Relaxed structures: amorphous SiO2/HfO2 with an oxide layer of 50% Pr and 50% Ta

Each slab has the added oxide between SiO2 below and HfO2 above. Learned potentials melted, quenched and relaxed it. DFT then relaxed only its middle, for up to 12 steps.

A slab (Hf24O112Pr4Si24Ta4), relaxed in r2SCAN:
168
Lattice="10.5 0 0 0 10.5 0 0 0 30" pbc="T T F"
O 6.931 1.698 5.35
O 6.355 4.455 5.579
O 7.755 9.486 5.574
O 8.863 3.273 5.699
O 6.727 7.056 5.849
O 9.401 7.14 5.937
Si 7.271 3.165 5.994
Si 6.895 0.259 6.151
O 0.881 2.665 6.187
Si 8.002 7.991 6.236
O 5.298 10.439 6.153
O 4.234 6.1 6.264
Si 5.842 5.8 6.395
O 1.516 6.285 6.402
O 3.029 1.208 6.771
Si 10.006 3.238 6.836
O 3.01 3.944 6.794
Si 10.464 6.344 6.943
Si 2.876 5.554 6.987
Si 2.219 2.569 7.106
O 10.113 4.796 7.282
Si 4.367 0.51 7.357
O 7.133 3.147 7.606
O 7.339 0.576 7.71
O 8.03 8.326 7.82
O 6.109 5.636 7.982
O 9.803 2.257 8.154
O 5.075 1.674 8.259
O 4.183 9.731 8.319
O 10.271 7.116 8.367
Si 6.678 1.872 8.477
O 2.779 5.827 8.587
O 1.797 2.549 8.685
Si 8.895 7.682 9.025
O 4.852 7.454 9.271
Si 0.352 2.91 9.378
Si 6.079 6.383 9.42
Si 3.899 8.766 9.579
O 0.769 4.488 9.737
O 7.667 6.872 9.788
O 7.259 1.816 9.938
Si 2.301 5.03 9.919
O 2.208 8.755 9.856
O 9.731 8.73 10.03
O 3.429 3.924 10.287
O 5.685 5.321 10.568
Si 0.759 8.919 10.676
O 10.33 2.463 10.829
O 4.63 9.248 10.921
Si 4.731 4.183 11.224
O 2.414 6.029 11.17
O 5.453 2.779 11.423
Si 6.906 2.089 11.498
O 0.741 10.285 11.574
O 0.717 7.734 11.808
O 8.023 3.201 11.953
Si 9.575 2.88 12.251
O 6.903 0.794 12.401
Si 2.032 6.942 12.428
Si 4.453 9.031 12.513
O 4.276 4.611 12.71
O 3.247 7.941 12.732
O 4.096 0.033 12.94
Si 0.039 0.143 13.031
O 9.567 1.443 13.014
O 10.223 4.043 13.169
O 7.27 6.003 13.299
Pr 9.266 7.033 13.299
O 5.721 8.478 13.373
O 9.583 9.45 13.543
O 1.383 6.265 13.72
O 1.179 0.693 14.094
Si 4.023 4.073 14.216
Pr 7.312 10.3 14.328
Hf 3.17 0.893 14.388
O 2.443 3.752 14.411
O 4.643 2.585 14.604
Hf 6.157 6.762 14.633
Hf 0.722 4.665 14.89
O 7.814 7.977 15.038
O 4.636 5.323 15.065
O 2.921 9.542 15.182
O 9.776 6.126 15.39
O 5.168 0.156 15.7
O 4.814 7.838 15.957
Si 4.235 9.332 16.079
O 10.432 3.24 16.208
O 8.6 0.693 16.258
O 2.912 1.411 16.343
Pr 0.69 1.1 16.635
O 6.997 5.99 16.61
Ta 4.748 2.254 16.745
Hf 8.713 7.158 16.704
O 6.51 3.021 16.84
O 1.441 5.266 16.878
O 9.854 8.914 16.927
O 3.8 3.716 17.074
Pr 3.763 5.98 17.249
O 6.965 9.143 17.401
O 3.753 9.416 17.648
Ta 8.624 10.083 17.704
Hf 0.208 4.19 17.999
Hf 7.214 4.47 18.006
O 9.127 5.627 18.128
O 4.895 1.528 18.495
O 1.321 2.577 18.576
O 8.768 3.149 18.735
O 5.386 4.879 18.714
O 9.871 0.582 18.815
O 2.184 7.367 18.843
O 8.467 7.962 18.935
O 4.984 7.449 19.079
Hf 6.532 8.791 19.344
Ta 3.284 8.937 19.385
O 7.426 0.159 19.551
O 2.053 10.3 19.713
O 0.429 5.194 19.914
Hf 8.732 1.757 20.121
O 7.37 5.209 20.121
Hf 8.958 6.488 20.19
O 4.893 9.84 20.162
Hf 1.741 1.661 20.276
Hf 5.31 1.316 20.366
Hf 5.44 5.946 20.4
O 3.372 5.341 20.457
Ta 1.811 6.382 20.492
O 3.557 2.258 20.867
O 6.92 2.415 20.866
O 0.116 7.515 20.933
O 6.945 7.572 20.913
O 10.483 2.335 20.953
O 3.231 7.876 21.015
O 1.749 1.181 22.556
O 5.252 1.182 22.556
O 8.747 1.175 22.553
O 1.744 6.43 22.554
O 5.25 6.432 22.551
O 8.753 6.425 22.552
O 1.75 3.706 22.745
O 5.249 3.708 22.742
O 8.749 3.701 22.748
O 1.749 8.956 22.745
O 5.249 8.958 22.743
O 8.751 8.953 22.745
Hf 0 2.588 23.037
Hf 3.499 2.591 23.037
Hf 6.998 2.588 23.038
Hf 3.498 7.842 23.035
Hf 6.998 7.84 23.033
Hf 10.499 7.836 23.038
Hf 1.749 5.174 24.136
Hf 5.249 5.175 24.133
Hf 8.749 5.173 24.136
Hf 1.75 10.423 24.138
Hf 5.25 10.424 24.136
Hf 8.749 10.422 24.136
O 3.499 1.216 24.508
O 7 1.215 24.512
O 10.497 1.213 24.508
O 3.497 6.466 24.504
O 6.999 6.467 24.504
O 10.497 6.464 24.513
O 0.001 4.023 24.563
O 3.5 4.025 24.562
O 6.996 4.026 24.563
O 0 9.272 24.564
O 3.5 9.274 24.564
O 6.998 9.274 24.559

A slab (Hf24O112Pr4Si24Ta4), relaxed in r2SCAN:
168
Lattice="10.5 0 0 0 10.5 0 0 0 30" pbc="T T F"
O 0.493 5.216 5.307
O 2.573 7.153 5.495
O 10.473 7.84 5.75
O 10.097 2.412 5.911
Si 1.056 6.641 5.933
O 5.292 7.533 6.015
O 3.752 9.564 6.047
O 7.954 8.522 6.16
Si 0.107 3.94 6.299
Si 3.743 7.962 6.347
O 7.368 5.939 6.375
O 5.491 1.182 6.514
Si 6.806 7.455 6.63
O 10.063 10.273 6.637
Si 9.496 8.738 6.702
O 2.925 1.389 6.786
Si 4.159 0.345 6.939
O 8.011 1.134 7.047
Si 9.605 1.288 7.019
O 1.523 3.655 7.003
O 6.892 3.44 7.168
O 9.396 4.462 7.237
Si 6.64 1.864 7.445
Si 7.82 4.749 7.4
O 1.114 6.364 7.525
Si 2.595 2.684 7.677
O 3.295 7.754 7.912
O 3.906 3.559 7.996
O 6.683 7.696 8.242
O 9.544 8.254 8.264
O 10.08 1.79 8.513
O 5.128 5.672 8.464
O 4.412 10.347 8.476
Si 2.109 6.927 8.657
O 7.615 5.301 8.919
O 6.284 1.548 9.01
O 2.072 2.208 9.113
Si 4.027 4.717 9.117
Si 6.416 6.373 9.127
O 2.712 5.624 9.388
Si 0.664 1.389 9.639
Si 10.421 8.6 9.622
Si 5.293 0.494 9.713
O 1.388 7.932 9.652
O 0.314 10.222 9.829
O 6.048 9.736 10.397
O 4.366 4.086 10.549
O 6.086 6.987 10.579
O 9.645 7.574 10.7
O 4.644 1.482 10.832
O 10.464 4.782 10.905
O 0.396 2.097 11.068
Si 5.755 8.405 11.284
O 6.629 3.25 11.421
Si 9.6 6.085 11.402
Si 5.034 2.939 11.476
O 8.095 5.564 11.679
O 4.185 8.435 11.669
Si 0.02 3.454 11.92
Si 7.627 4.129 12.348
O 9.004 3.282 12.509
O 6.697 8.501 12.604
O 1.816 8.841 12.794
O 3.543 0.288 12.897
O 10.274 6.298 12.899
Si 3.398 9.234 12.851
O 4.506 3.095 13.016
O 0.98 3.572 13.199
O 9.655 9.053 13.379
O 6.882 4.411 13.735
Ta 0.571 7.75 13.744
Ta 7.865 9.197 13.914
Pr 2.554 1.955 14.016
O 7.531 0.511 14.218
O 4.543 5.786 14.191
O 3.999 8.578 14.251
O 2.157 6.745 14.453
Ta 5.254 4.067 14.778
Si 3.734 7.01 14.838
O 6.12 2.427 15.389
O 10.425 7.443 15.431
Pr 0.316 4.743 15.546
O 7.686 8.351 15.46
O 3.579 3.41 15.582
Si 6.947 1.104 15.668
O 3.169 0.636 15.94
O 0.869 2.486 16.078
O 6.016 10.397 16.237
O 4.184 7.387 16.319
O 5.851 4.922 16.414
O 8.771 5.212 16.444
Hf 4.166 9.467 16.503
O 8.242 1.239 16.644
O 10.353 9.871 16.633
Hf 10.246 1.19 17.233
O 1.266 6.013 17.177
Hf 2.938 2.224 17.326
Hf 0.616 8.025 17.278
Ta 7.281 5.473 17.476
O 2.437 8.895 17.526
Pr 7.746 9.35 17.803
O 1.513 1.177 18.304
O 6.782 7.13 18.34
O 9.462 7.78 18.319
O 4.824 9.211 18.373
O 4.357 1.607 18.491
O 2.781 3.819 18.57
O 10.363 4.107 18.771
O 7.249 4.276 18.843
Hf 1.556 5.34 19.047
O 9.683 0.492 19.123
O 1.259 7.55 19.28
Hf 3.264 8.211 19.311
O 6.864 0.354 19.377
O 3.43 6.229 19.51
Pr 4.802 4.015 19.918
Hf 4.946 0.385 20.045
Hf 1.152 0.527 20.192
O 2.967 10.05 20.193
Hf 9.927 7.572 20.345
Hf 9.19 4.196 20.352
O 8.412 6.125 20.416
Hf 6.74 7.383 20.419
O 8.227 8.833 20.393
Hf 8.362 0.582 20.663
O 8.273 2.481 20.684
O 0.391 5.658 20.814
O 5.439 2.091 20.929
O 0.596 2.205 20.931
O 5.765 5.785 20.937
O 5.52 8.998 20.856
O 0.308 9.349 20.929
O 4.299 0.479 22.525
O 9.55 0.476 22.521
O 4.299 3.983 22.527
O 9.551 3.978 22.517
O 4.298 7.479 22.528
O 9.548 7.477 22.518
O 1.579 0.476 22.724
O 6.829 0.475 22.711
O 1.58 3.974 22.721
O 6.829 3.976 22.712
O 1.579 7.477 22.723
O 6.826 7.473 22.719
Hf 0.466 2.225 23.006
Hf 5.714 2.225 23.002
Hf 0.467 5.725 23.003
Hf 5.712 5.723 23.01
Hf 0.465 9.225 23.006
Hf 5.714 9.226 23.005
Hf 3.053 0.475 24.112
Hf 8.3 0.473 24.103
Hf 3.052 3.975 24.113
Hf 8.302 3.973 24.102
Hf 3.052 7.476 24.114
Hf 8.303 7.472 24.104
O 1.907 2.226 24.538
O 4.349 2.229 24.479
O 7.156 2.223 24.526
O 9.597 2.228 24.477
O 1.906 5.726 24.534
O 4.349 5.726 24.489
O 7.157 5.721 24.532
O 9.598 5.723 24.474
O 1.908 9.226 24.537
O 4.351 9.228 24.483
O 7.157 9.226 24.527
O 9.598 9.222 24.477

A slab (Hf24O112Pr4Si24Ta4), relaxed in r2SCAN:
168
Lattice="10.5 0 0 0 10.5 0 0 0 30" pbc="T T F"
O 1.396 0.926 5.426
O 4.021 1.155 5.468
O 2.792 8.955 5.473
O 6.609 2.054 5.622
O 0.823 3.657 5.731
Si 2.76 0.124 5.886
O 9.337 1.757 5.873
O 4.261 6.503 5.923
O 4.731 3.863 5.996
Si 0.438 2.083 6.116
Si 5.057 2.26 6.154
O 1.676 6.366 6.321
Si 2.963 7.455 6.304
O 9.622 5.495 6.533
Si 7.914 2.068 6.627
Si 0.707 5.04 6.67
Si 5.08 5.308 6.721
O 6.716 5.609 6.734
O 8.079 3.522 7.331
Si 8.201 5.135 7.303
O 2.84 0.066 7.505
O 0.707 1.94 7.698
O 7.493 1.018 7.817
O 5.08 1.998 7.767
O 3.342 8.028 7.781
O 5.368 9.921 8.08
O 1.086 4.467 8.182
O 4.499 5.243 8.251
Si 3.788 9.513 8.274
Si 6.01 0.874 8.496
O 8.447 5.785 8.76
Si 0.792 3.009 8.901
O 6.353 7.108 9.063
O 9.018 8.277 9.338
Si 5.141 6.094 9.497
Si 7.912 7.077 9.571
O 9.817 2.82 9.664
O 3.455 9.726 9.826
O 9.797 0.234 9.952
O 5.959 0.987 10.077
O 1.833 2.779 10.136
O 4.082 7.082 10.205
Si 9.972 9.18 10.34
O 1.057 8.806 10.369
Si 9.461 1.621 10.738
O 5.569 5.031 10.668
Si 2.374 9.553 10.994
O 7.755 7.053 11.196
O 8.014 1.504 11.442
Si 6.604 0.671 11.532
Si 1.301 2.811 11.685
O 6.892 9.544 11.689
O 2.125 0.35 11.843
Si 3.756 7.161 11.772
O 2.568 6.116 11.949
O 9.424 8.956 11.852
O 0.009 1.885 11.959
O 0.711 4.316 12.007
Si 7.933 8.385 12.132
O 3.235 8.642 12.152
Si 5.602 5.125 12.29
O 5.58 1.037 12.689
O 5.068 6.691 12.661
O 2.493 2.631 12.806
O 7.037 4.725 12.835
Si 1.335 5.577 12.799
O 4.494 4.211 13.019
O 0.302 6.711 13.184
Pr 3.587 0.549 13.602
O 7.873 7.95 13.692
Si 3.257 3.667 13.867
O 2.084 4.808 14.116
Si 7.543 4.547 14.398
O 8.919 5.424 14.511
Ta 9.634 7.399 14.687
O 8.027 3.057 14.753
O 10.482 9.043 14.86
O 3.632 2.678 15.058
O 6.401 5.201 15.323
Pr 10.466 3.848 15.442
Pr 5.961 7.332 15.398
O 10.473 1.607 15.65
O 5.347 0.41 15.781
O 0.468 6.425 15.75
O 3.649 6.878 15.87
O 2.578 0.482 15.97
O 8.534 7.515 16.268
Hf 0.526 10.397 16.325
Pr 7.644 1.607 16.508
Ta 2.058 6.587 16.731
Ta 4.128 1.362 16.769
O 1.838 4.561 16.909
O 1.56 8.488 17.048
O 9.056 10.202 16.953
O 5.56 2.703 17.081
O 9.097 3.463 17.297
O 6.288 8.27 17.424
Hf 8.339 8.654 17.951
O 4.181 0.236 18.422
O 3.484 2.61 18.428
O 0.699 0.145 18.483
O 7.067 10.411 18.633
O 7.126 5.072 18.746
O 1.819 6.461 18.671
O 3.917 5.13 18.812
O 7.285 2.575 18.932
Hf 5.418 3.693 18.891
Hf 2.108 4.109 18.864
Ta 8.759 3.938 19.047
O 0.076 4.66 19.026
O 3.556 8.272 18.985
O 10.123 7.922 19.102
Hf 1.591 8.828 19.077
Hf 5.459 9.017 19.121
O 7.487 8.066 19.681
O 1.763 2.384 20.138
Hf 3.562 1.249 20.155
O 9.327 2.519 20.213
Hf 0.203 1.05 20.29
Hf 7.18 1.029 20.27
O 5.262 2.305 20.34
Hf 0.264 6.337 20.264
Hf 3.502 6.588 20.285
Hf 6.934 6.326 20.388
O 5.277 7.515 20.537
O 8.852 5.364 20.681
O 1.974 10.32 20.683
O 8.936 10.482 20.745
O 5.446 4.962 20.785
O 1.983 5.067 20.761
O 1.758 7.664 20.792
O 5.451 10.325 20.751
O 0.16 0.995 22.406
O 3.67 0.995 22.408
O 7.159 0.995 22.409
O 0.164 6.246 22.406
O 3.668 6.244 22.407
O 7.162 6.245 22.407
O 0.164 3.715 22.595
O 3.666 3.714 22.597
O 7.168 3.715 22.599
O 0.16 8.966 22.61
O 3.663 8.965 22.607
O 7.158 8.964 22.608
Hf 1.916 4.829 22.884
Hf 5.416 4.832 22.884
Hf 8.915 4.829 22.886
Hf 1.912 10.077 22.891
Hf 5.412 10.082 22.896
Hf 8.908 10.078 22.893
Hf 0.162 2.242 23.989
Hf 3.664 2.243 23.991
Hf 7.164 2.244 23.993
Hf 0.161 7.488 23.996
Hf 3.662 7.489 23.996
Hf 7.158 7.489 23.997
O 1.912 0.943 24.363
O 5.412 0.947 24.372
O 8.909 0.944 24.365
O 1.913 3.385 24.409
O 5.415 3.389 24.41
O 8.917 3.387 24.415
O 1.912 6.19 24.362
O 5.413 6.192 24.366
O 8.912 6.192 24.364
O 1.912 8.632 24.418
O 5.409 8.636 24.425
O 8.908 8.633 24.42

A slab (Hf24O112Pr4Si24Ta4), relaxed in r2SCAN:
168
Lattice="10.5 0 0 0 10.5 0 0 0 30" pbc="T T F"
O 1.267 0.123 5.458
O 2.345 2.781 5.63
O 0.49 7.967 5.562
O 6.557 0.323 5.652
O 9.202 10.196 5.699
O 3.813 0.568 5.77
O 9.549 5.747 5.951
Si 0.176 9.542 6.03
Si 2.338 1.19 6.087
O 1.743 5.409 6.115
O 5.148 8.707 6.059
O 7.135 4.186 6.276
O 4.388 4.452 6.343
Si 0.481 6.482 6.348
Si 5.132 10.328 6.315
O 7.004 6.656 6.372
Si 2.765 4.144 6.485
Si 7.849 10.387 6.583
Si 8.097 5.47 6.652
Si 6.256 7.944 6.99
Si 5.749 4.013 7.166
O 7.51 8.94 7.254
O 0.181 9.492 7.644
O 1.971 1.234 7.671
O 5.652 2.505 7.72
O 7.8 0.941 7.845
O 5.297 0.058 7.941
O 0.517 6.892 7.922
O 2.685 3.723 8.055
O 8.501 5.274 8.227
O 5.387 7.601 8.321
Si 6.307 1.23 8.492
O 5.978 4.854 8.557
Si 0.326 8.301 8.712
Si 2.272 2.344 8.801
Si 7.365 5.148 9.389
O 3.634 2.004 9.623
O 1.617 8.437 9.597
O 9.53 8.145 9.672
Si 5.124 8.35 9.764
O 3.939 9.559 9.83
O 1.133 2.385 9.933
O 6.149 1.351 10.083
O 7.525 6.495 10.289
O 7.582 3.902 10.414
O 4.03 7.31 10.531
Si 2.9 8.509 10.509
O 6.358 8.929 10.56
Si 4.744 1.923 10.723
Si 8.807 7.337 10.868
O 5.187 3.41 11.427
Si 0.893 2.439 11.566
O 9.781 6.248 11.597
Si 6.867 3.459 11.799
O 10.44 3.75 11.766
O 2.315 8.797 11.978
O 4.463 1.159 12.088
O 8.522 8.402 12.071
O 0.237 1.153 12.221
O 2.287 2.775 12.37
Pr 6.526 10.299 12.416
O 7.241 2.093 12.48
Si 10.449 5.136 12.553
O 6.884 4.714 12.862
O 1.434 5.582 12.975
Hf 3.993 2.928 13.263
Si 3.06 8.73 13.388
O 4.465 9.492 13.495
Si 8.791 8.453 13.717
O 9.555 4.905 13.942
O 3.195 7.248 13.987
O 8.241 9.942 14.036
O 3.699 4.689 14.085
Si 2.535 5.79 14.146
O 7.778 7.245 14.204
Pr 0.053 0.37 14.343
O 10.287 8.424 14.284
Ta 7.774 5.374 14.374
O 2.186 9.592 14.475
O 4.591 1.996 14.874
Hf 3.881 0.146 15.277
O 2.049 1.403 15.53
O 1.752 5.825 15.566
O 5.687 9.79 15.671
O 7.005 4.565 15.772
O 0.287 3.047 16.534
Pr 1.362 8.311 16.493
O 10.491 10.328 16.712
O 10.153 6.386 16.775
O 7.561 7.439 16.83
Si 1.701 2.208 16.879
O 2.604 3.574 17.01
Ta 0.849 4.847 17.023
Ta 6.717 9.103 17.037
O 3.241 9.964 16.973
O 7.854 0.101 17.174
O 4.258 6.162 17.238
Pr 5.008 3.866 17.288
O 1.737 1.426 18.335
O 10.377 8.453 18.303
Ta 9.414 10.26 18.267
Hf 8.883 6.826 18.36
O 5.408 9.14 18.375
O 6.871 2.4 18.511
O 10.011 4.638 18.493
O 1.794 5.528 18.53
O 4.443 1.703 18.792
O 9.601 1.652 18.76
O 7.537 5.239 18.761
O 2.466 8.407 18.835
O 8.004 8.771 18.883
Hf 3.584 6.547 18.976
Hf 3.477 10.471 18.98
Hf 8.494 3.362 19.159
O 4.609 4.719 19.449
O 10.104 6.787 20.115
O 10.257 10.211 20.091
Hf 5.974 1.587 20.178
Hf 0.725 1.686 20.23
O 5.053 7.177 20.177
Hf 0.892 8.43 20.179
Hf 0.728 5.017 20.32
Hf 6.232 5.444 20.327
Hf 6.356 8.82 20.257
O 4.862 10.313 20.482
O 2.158 0.049 20.621
O 7.353 0.145 20.642
O 1.959 3.378 20.654
O 9.915 3.363 20.651
O 7.131 3.466 20.751
O 2.115 6.751 20.769
O 7.45 7.042 20.768
O 0.93 1.701 22.37
O 6.176 1.707 22.375
O 0.922 5.205 22.374
O 6.174 5.201 22.361
O 0.923 8.696 22.376
O 6.177 8.697 22.369
O 3.454 1.699 22.569
O 8.703 1.704 22.564
O 3.448 5.201 22.562
O 8.701 5.204 22.573
O 3.451 8.699 22.564
O 8.702 8.704 22.577
Hf 2.338 3.45 22.853
Hf 7.587 3.454 22.854
Hf 2.333 6.95 22.858
Hf 7.589 6.952 22.854
Hf 2.339 10.45 22.855
Hf 7.59 10.454 22.859
Hf 4.924 5.2 23.945
Hf 4.922 1.701 23.958
Hf 10.174 1.703 23.953
Hf 10.172 5.202 23.961
Hf 4.923 8.698 23.951
Hf 10.175 8.702 23.963
O 0.967 3.454 24.326
O 6.217 3.457 24.326
O 6.215 6.947 24.322
O 0.966 6.953 24.336
O 6.216 10.45 24.327
O 0.967 10.452 24.326
O 3.776 3.452 24.379
O 9.025 3.451 24.383
O 3.775 6.95 24.378
O 9.024 6.953 24.388
O 3.776 10.449 24.382
O 9.027 10.459 24.387

A slab (Hf24O112Pr4Si24Ta4), relaxed in r2SCAN:
168
Lattice="10.5 0 0 0 10.5 0 0 0 30" pbc="T T F"
O 7.506 3.908 5.347
O 5.923 6.235 5.537
O 10.264 2.8 5.625
Si 8.931 3.667 6.133
Si 6.281 4.722 6.108
O 4.933 3.802 6.18
O 3.517 6.931 6.166
O 5.306 8.948 6.179
O 1.143 0.468 6.255
O 2.437 2.69 6.261
O 9.44 5.187 6.443
Si 5.055 7.336 6.402
O 4.754 1.205 6.473
Si 0.943 2.064 6.54
O 1.452 8.335 6.661
Si 3.985 2.627 6.809
O 1.377 5.684 6.986
Si 4.836 10.209 7.137
Si 2.263 7.018 7.169
Si 1.723 9.815 7.24
O 8.547 2.899 7.516
O 6.855 5.044 7.598
O 3.308 9.922 7.565
Si 10.419 5.594 7.664
O 5.298 7.05 7.99
O 0.447 2.175 8.11
O 3.798 2.827 8.414
O 10.167 6.987 8.441
O 5.816 10.239 8.443
Si 6.586 6.3 8.582
O 7.691 7.498 8.647
Si 9.658 3 8.695
O 2.628 7.058 8.749
O 1.031 9.946 8.661
O 10.247 4.505 8.847
O 4.445 4.981 9.35
Si 9.067 7.508 9.479
O 5.904 2.359 9.689
Si 4.603 3.348 9.685
Si 5.976 0.67 9.84
Si 3.504 6.242 9.834
O 9.476 8.965 9.869
O 8.874 2.741 10.047
O 6.717 5.586 10.056
Si 0.343 9.784 10.129
O 7.394 0.293 10.524
O 4.465 7.237 10.743
O 4.722 0.298 10.753
O 10.089 0.508 10.924
O 2.492 5.534 10.913
O 8.924 6.664 10.869
O 1.449 9.155 11.088
O 3.873 3.275 11.158
Si 7.644 5.815 11.354
Si 9.027 3.082 11.613
Si 8.588 0.332 11.654
O 0.143 3.211 11.851
O 8.193 4.438 12.006
Si 3.259 4.554 11.958
Pr 3.216 9.99 12.075
Si 5.023 6.909 12.26
O 8.466 1.81 12.424
O 6.67 6.707 12.376
O 4.382 5.473 12.708
O 8.499 9.664 12.741
O 2.278 4.03 13.127
O 4.481 8.171 13.123
Si 1.011 2.956 13.176
O 1.678 1.443 13.415
O 5.969 2.946 14.172
O 0.218 3.376 14.463
O 3.227 10.234 14.519
Pr 7.937 8.518 14.63
O 6.011 9.889 14.839
Si 2.348 1.052 14.922
Ta 4.295 8.543 15.215
O 3.186 2.424 15.274
O 5.81 7.337 15.302
O 0.285 6.21 15.429
O 3.04 7.31 15.533
Ta 5.036 3.079 15.637
Pr 2.033 4.955 15.622
O 8.012 0.977 15.955
O 1.267 0.627 16.066
Pr 9.153 2.935 16.058
O 4.58 4.891 16.071
O 8.215 6.491 16.119
Ta 6.46 0.177 16.511
O 10.414 8.757 16.48
Hf 6.374 5.865 16.572
O 5.227 1.625 16.772
O 7.025 3.923 16.755
O 4.443 9.402 16.927
O 0.706 3.6 16.992
O 7.419 9.076 16.999
Hf 10.008 6.811 17.07
Ta 0.814 9.96 17.598
O 1.193 6.002 18.241
O 1.89 8.561 18.445
O 9.804 0.147 18.484
O 2.414 0.469 18.548
O 6.246 5.827 18.53
O 6.36 0.373 18.583
O 9.145 2.805 18.553
O 9.191 5.311 18.582
O 9.152 7.917 18.681
Hf 0.46 4.06 18.855
Hf 3.811 9.279 18.902
Hf 7.485 3.996 19.019
O 5.702 8.404 19.037
O 5.486 3.229 19.067
O 2.637 3.525 19.076
Hf 7.578 9.133 19.064
Si 4.073 3.683 19.785
Hf 1.829 6.826 20.078
O 3.718 7.607 20.121
Hf 9.409 1.315 20.19
Hf 5.697 6.771 20.249
Hf 2.195 1.423 20.3
Hf 5.878 1.393 20.268
O 0.531 2.572 20.268
Hf 9.216 6.651 20.281
O 7.567 2.482 20.421
O 4.243 5.097 20.562
O 7.498 7.73 20.599
O 0.35 7.816 20.648
O 4.146 10.437 20.551
O 0.53 5.238 20.653
O 7.542 5.178 20.671
O 7.71 10.466 20.663
O 0.617 0.154 20.76
O 4.042 2.418 20.818
O 2.316 6.353 22.334
O 5.813 6.357 22.334
O 9.32 6.354 22.338
O 2.317 1.106 22.351
O 5.818 1.11 22.351
O 9.318 1.105 22.352
O 2.317 3.824 22.535
O 5.819 3.828 22.537
O 9.321 3.824 22.533
O 2.316 9.079 22.542
O 5.818 9.082 22.545
O 9.316 9.078 22.541
Hf 0.569 4.941 22.816
Hf 4.067 4.94 22.816
Hf 7.57 4.94 22.814
Hf 0.567 10.193 22.833
Hf 4.067 10.192 22.833
Hf 7.568 10.194 22.835
Hf 2.317 2.356 23.933
Hf 5.819 2.358 23.932
Hf 9.319 2.358 23.932
Hf 2.316 7.599 23.924
Hf 5.816 7.6 23.924
Hf 9.317 7.602 23.925
O 0.57 1.059 24.309
O 4.068 1.058 24.308
O 7.568 1.06 24.309
O 4.066 3.501 24.349
O 7.571 3.503 24.347
O 0.57 6.304 24.293
O 4.065 6.303 24.292
O 7.565 6.306 24.288
O 0.567 3.502 24.351
O 0.565 8.746 24.355
O 4.065 8.744 24.353
O 7.568 8.746 24.357
